Relaxed surfaces of Si5Mo19B16 (P-4m2)

Miller indices refer to the conventional cell with roughly a = 3.1 Å, c = 44.9 Å. A slab's termination, or an adsorbate's site, needn't be the most stable one. Unless it was free, the lattice is the bulk crystal's, which may come from another functional.

A (001) slab (32 B, 38 Mo and 10 Si atoms), relaxed in RPBE:
80
Lattice="4.4523 0 0 0 4.4523 0 0 0 59.6879" pbc="T T F"
Si 0 0 7.457
Mo 2.226 0 8.843
Mo 0 2.226 8.843
B 2.226 2.226 9.5
B 0 0 9.608
B 3.33 1.122 10.552
B 1.122 3.33 10.552
Mo 1.124 1.124 11.292
Mo 3.329 3.329 11.292
Mo 3.338 1.114 13.077
Mo 1.114 3.338 13.077
B 1.114 1.114 13.798
B 3.339 3.339 13.798
B 0 0 14.827
B 2.226 2.226 14.828
Mo 2.226 0 15.538
Mo 0 2.226 15.538
Mo 0 0 17.351
Mo 2.226 2.226 17.351
B 2.226 0 18.063
B 0 2.226 18.063
B 1.114 1.114 19.095
B 3.338 3.338 19.095
Mo 3.341 1.112 19.802
Mo 1.112 3.341 19.802
Mo 1.114 1.114 21.619
Mo 3.338 3.338 21.619
B 3.34 1.113 22.331
B 1.113 3.34 22.331
B 2.226 0 23.349
B 0 2.226 23.349
Mo 0 0 24.082
Mo 2.226 2.226 24.083
Mo 2.226 0 25.864
Mo 0 2.226 25.864
Si 0 0 27.115
Si 2.226 2.226 27.115
Si 2.226 0 28.514
Si 0 2.226 28.514
Mo 0 0 29.844
Mo 2.226 2.226 29.844
Si 2.226 0 31.174
Si 0 2.226 31.174
Si 0 0 32.573
Si 2.226 2.226 32.573
Mo 2.226 0 33.824
Mo 0 2.226 33.824
Mo 0 0 35.605
Mo 2.226 2.226 35.606
B 2.226 0 36.339
B 0 2.226 36.339
B 1.113 1.113 37.357
B 3.339 3.339 37.357
Mo 3.34 1.112 38.069
Mo 1.112 3.34 38.069
Mo 1.115 1.115 39.886
Mo 3.338 3.338 39.886
B 3.34 1.112 40.593
B 1.112 3.34 40.593
B 2.226 0 41.625
B 0 2.226 41.625
Mo 0 0 42.337
Mo 2.226 2.226 42.337
Mo 2.226 0 44.15
Mo 0 2.226 44.15
B 0 0 44.86
B 2.226 2.226 44.86
B 3.34 1.112 45.89
B 1.112 3.34 45.89
Mo 1.112 1.112 46.611
Mo 3.34 3.34 46.611
Mo 3.35 1.102 48.396
Mo 1.102 3.35 48.396
B 1.104 1.104 49.136
B 3.348 3.348 49.136
B 2.226 2.226 50.08
B 0 0 50.187
Mo 2.226 0 50.845
Mo 0 2.226 50.845
Si 2.226 2.226 52.231

A (001) slab with O added as an adsorbate (64 B, 76 Mo, 1 O and 20 Si atoms), relaxed in RPBE with the first 146 atoms held:
161
Lattice="4.4523 4.4523 0 -4.4523 4.4523 0 0 0 59.6879" pbc="T T F"
Si 0 0 6.207
Si 0 4.452 6.207
Mo 0 2.226 7.593
Mo -2.226 4.452 7.593
Mo 2.226 4.452 7.593
Mo 0 6.678 7.593
B -2.226 2.226 8.25
B 2.226 2.226 8.25
B 0 0 8.358
B 0 4.452 8.358
B -1.122 1.122 9.302
B -3.33 3.33 9.302
B 1.122 3.33 9.302
B -1.122 5.574 9.302
Mo 1.124 1.124 10.042
Mo -1.124 3.329 10.042
Mo 3.329 3.329 10.042
Mo 1.124 5.576 10.042
Mo -1.114 1.114 11.827
Mo -3.338 3.338 11.827
Mo 1.114 3.338 11.827
Mo -1.114 5.566 11.827
B 1.114 1.114 12.548
B -1.114 3.339 12.548
B 3.339 3.339 12.548
B 1.114 5.566 12.548
B 0 0 13.577
B -2.226 2.226 13.578
B 2.226 2.226 13.578
B 0 4.452 13.577
Mo 0 2.226 14.288
Mo -2.226 4.452 14.288
Mo 2.226 4.452 14.288
Mo 0 6.678 14.288
Mo 0 0 16.101
Mo -2.226 2.226 16.101
Mo 2.226 2.226 16.101
Mo 0 4.452 16.101
B 0 2.226 16.813
B -2.226 4.452 16.813
B 2.226 4.452 16.813
B 0 6.678 16.813
B 1.114 1.114 17.845
B -1.114 3.338 17.845
B 3.338 3.338 17.845
B 1.114 5.566 17.845
Mo -1.112 1.112 18.552
Mo -3.341 3.341 18.552
Mo 1.112 3.341 18.552
Mo -1.112 5.564 18.552
Mo 1.114 1.114 20.369
Mo -1.114 3.338 20.369
Mo 3.338 3.338 20.369
Mo 1.114 5.566 20.369
B -1.113 1.113 21.081
B -3.34 3.34 21.081
B 1.113 3.34 21.081
B -1.113 5.565 21.081
B 0 2.226 22.099
B -2.226 4.452 22.099
B 2.226 4.452 22.099
B 0 6.678 22.099
Mo 0 0 22.832
Mo -2.226 2.226 22.833
Mo 2.226 2.226 22.833
Mo 0 4.452 22.832
Mo 0 2.226 24.614
Mo -2.226 4.452 24.614
Mo 2.226 4.452 24.614
Mo 0 6.678 24.614
Si 0 0 25.865
Si -2.226 2.226 25.865
Si 2.226 2.226 25.865
Si 0 4.452 25.865
Si 0 2.226 27.264
Si -2.226 4.452 27.264
Si 2.226 4.452 27.264
Si 0 6.678 27.264
Mo 0 0 28.594
Mo -2.226 2.226 28.594
Mo 2.226 2.226 28.594
Mo 0 4.452 28.594
Si 0 2.226 29.924
Si -2.226 4.452 29.924
Si 2.226 4.452 29.924
Si 0 6.678 29.924
Si 0 0 31.323
Si -2.226 2.226 31.323
Si 2.226 2.226 31.323
Si 0 4.452 31.323
Mo 0 2.226 32.574
Mo -2.226 4.452 32.574
Mo 2.226 4.452 32.574
Mo 0 6.678 32.574
Mo 0 0 34.355
Mo -2.226 2.226 34.356
Mo 2.226 2.226 34.356
Mo 0 4.452 34.355
B 0 2.226 35.089
B -2.226 4.452 35.089
B 2.226 4.452 35.089
B 0 6.678 35.089
B 1.113 1.113 36.107
B -1.113 3.339 36.107
B 3.339 3.339 36.107
B 1.113 5.566 36.107
Mo -1.112 1.112 36.819
Mo -3.34 3.34 36.819
Mo 1.112 3.34 36.819
Mo -1.112 5.564 36.819
Mo 1.115 1.115 38.636
Mo -1.115 3.338 38.636
Mo 3.338 3.338 38.636
Mo 1.115 5.567 38.636
B -1.112 1.112 39.343
B -3.34 3.34 39.343
B 1.112 3.34 39.343
B -1.112 5.564 39.343
B 0 2.226 40.375
B -2.226 4.452 40.375
B 2.226 4.452 40.375
B 0 6.678 40.375
Mo 0 0 41.087
Mo -2.226 2.226 41.087
Mo 2.226 2.226 41.087
Mo 0 4.452 41.087
Mo 0 2.226 42.9
Mo -2.226 4.452 42.9
Mo 2.226 4.452 42.9
Mo 0 6.678 42.9
B 0 0 43.61
B -2.226 2.226 43.61
B 2.226 2.226 43.61
B 0 4.452 43.61
B -1.112 1.112 44.64
B -3.34 3.34 44.64
B 1.112 3.34 44.64
B -1.112 5.565 44.64
Mo 1.112 1.112 45.361
Mo -1.112 3.34 45.361
Mo 3.34 3.34 45.361
Mo 1.112 5.564 45.361
Mo -1.102 1.102 47.146
Mo -3.35 3.35 47.146
Mo 1.102 3.35 47.146
Mo -1.102 5.555 47.146
B 1.099 1.122 47.893
B -1.093 3.342 47.896
B 3.33 3.353 47.893
B 1.11 5.545 47.896
B -2.237 2.237 48.837
B 2.196 2.256 48.854
B -4.427 4.427 48.896
B 0.021 4.432 48.936
Mo -0.046 2.161 49.634
Mo -2.226 4.451 49.592
Mo 2.292 4.498 49.634
Mo 0.002 6.678 49.592
Si -2.191 6.643 50.986
Si -2.404 2.404 51.094
O -1.231 1.231 51.355

A (001) slab with O added as an adsorbate (64 B, 76 Mo, 1 O and 20 Si atoms), relaxed in RPBE with the first 146 atoms held:
161
Lattice="4.4523 4.4523 0 -4.4523 4.4523 0 0 0 59.6879" pbc="T T F"
Si 0 0 6.207
Si 0 4.452 6.207
Mo 0 2.226 7.593
Mo -2.226 4.452 7.593
Mo 2.226 4.452 7.593
Mo 0 6.678 7.593
B -2.226 2.226 8.25
B 2.226 2.226 8.25
B 0 0 8.358
B 0 4.452 8.358
B -1.122 1.122 9.302
B -3.33 3.33 9.302
B 1.122 3.33 9.302
B -1.122 5.574 9.302
Mo 1.124 1.124 10.042
Mo -1.124 3.329 10.042
Mo 3.329 3.329 10.042
Mo 1.124 5.576 10.042
Mo -1.114 1.114 11.827
Mo -3.338 3.338 11.827
Mo 1.114 3.338 11.827
Mo -1.114 5.566 11.827
B 1.114 1.114 12.548
B -1.114 3.339 12.548
B 3.339 3.339 12.548
B 1.114 5.566 12.548
B 0 0 13.577
B -2.226 2.226 13.578
B 2.226 2.226 13.578
B 0 4.452 13.577
Mo 0 2.226 14.288
Mo -2.226 4.452 14.288
Mo 2.226 4.452 14.288
Mo 0 6.678 14.288
Mo 0 0 16.101
Mo -2.226 2.226 16.101
Mo 2.226 2.226 16.101
Mo 0 4.452 16.101
B 0 2.226 16.813
B -2.226 4.452 16.813
B 2.226 4.452 16.813
B 0 6.678 16.813
B 1.114 1.114 17.845
B -1.114 3.338 17.845
B 3.338 3.338 17.845
B 1.114 5.566 17.845
Mo -1.112 1.112 18.552
Mo -3.341 3.341 18.552
Mo 1.112 3.341 18.552
Mo -1.112 5.564 18.552
Mo 1.114 1.114 20.369
Mo -1.114 3.338 20.369
Mo 3.338 3.338 20.369
Mo 1.114 5.566 20.369
B -1.113 1.113 21.081
B -3.34 3.34 21.081
B 1.113 3.34 21.081
B -1.113 5.565 21.081
B 0 2.226 22.099
B -2.226 4.452 22.099
B 2.226 4.452 22.099
B 0 6.678 22.099
Mo 0 0 22.832
Mo -2.226 2.226 22.833
Mo 2.226 2.226 22.833
Mo 0 4.452 22.832
Mo 0 2.226 24.614
Mo -2.226 4.452 24.614
Mo 2.226 4.452 24.614
Mo 0 6.678 24.614
Si 0 0 25.865
Si -2.226 2.226 25.865
Si 2.226 2.226 25.865
Si 0 4.452 25.865
Si 0 2.226 27.264
Si -2.226 4.452 27.264
Si 2.226 4.452 27.264
Si 0 6.678 27.264
Mo 0 0 28.594
Mo -2.226 2.226 28.594
Mo 2.226 2.226 28.594
Mo 0 4.452 28.594
Si 0 2.226 29.924
Si -2.226 4.452 29.924
Si 2.226 4.452 29.924
Si 0 6.678 29.924
Si 0 0 31.323
Si -2.226 2.226 31.323
Si 2.226 2.226 31.323
Si 0 4.452 31.323
Mo 0 2.226 32.574
Mo -2.226 4.452 32.574
Mo 2.226 4.452 32.574
Mo 0 6.678 32.574
Mo 0 0 34.355
Mo -2.226 2.226 34.356
Mo 2.226 2.226 34.356
Mo 0 4.452 34.355
B 0 2.226 35.089
B -2.226 4.452 35.089
B 2.226 4.452 35.089
B 0 6.678 35.089
B 1.113 1.113 36.107
B -1.113 3.339 36.107
B 3.339 3.339 36.107
B 1.113 5.566 36.107
Mo -1.112 1.112 36.819
Mo -3.34 3.34 36.819
Mo 1.112 3.34 36.819
Mo -1.112 5.564 36.819
Mo 1.115 1.115 38.636
Mo -1.115 3.338 38.636
Mo 3.338 3.338 38.636
Mo 1.115 5.567 38.636
B -1.112 1.112 39.343
B -3.34 3.34 39.343
B 1.112 3.34 39.343
B -1.112 5.564 39.343
B 0 2.226 40.375
B -2.226 4.452 40.375
B 2.226 4.452 40.375
B 0 6.678 40.375
Mo 0 0 41.087
Mo -2.226 2.226 41.087
Mo 2.226 2.226 41.087
Mo 0 4.452 41.087
Mo 0 2.226 42.9
Mo -2.226 4.452 42.9
Mo 2.226 4.452 42.9
Mo 0 6.678 42.9
B 0 0 43.61
B -2.226 2.226 43.61
B 2.226 2.226 43.61
B 0 4.452 43.61
B -1.112 1.112 44.64
B -3.34 3.34 44.64
B 1.112 3.34 44.64
B -1.112 5.565 44.64
Mo 1.112 1.112 45.361
Mo -1.112 3.34 45.361
Mo 3.34 3.34 45.361
Mo 1.112 5.564 45.361
Mo -1.102 1.102 47.146
Mo -3.35 3.35 47.146
Mo 1.102 3.35 47.146
Mo -1.102 5.555 47.146
B 1.107 1.107 47.87
B -1.106 3.346 47.865
B 3.337 3.337 47.868
B 1.107 5.56 47.894
B -2.204 2.248 48.842
B 2.233 2.233 48.826
B -0.026 4.427 48.93
B 4.419 4.419 48.888
Mo 0.013 2.168 49.608
Mo 2.219 4.443 49.586
Mo -2.284 4.465 49.609
Mo -0.01 6.672 49.586
Si 2.191 6.644 50.986
Si 2.388 2.388 51.078
O 1.205 1.205 51.284
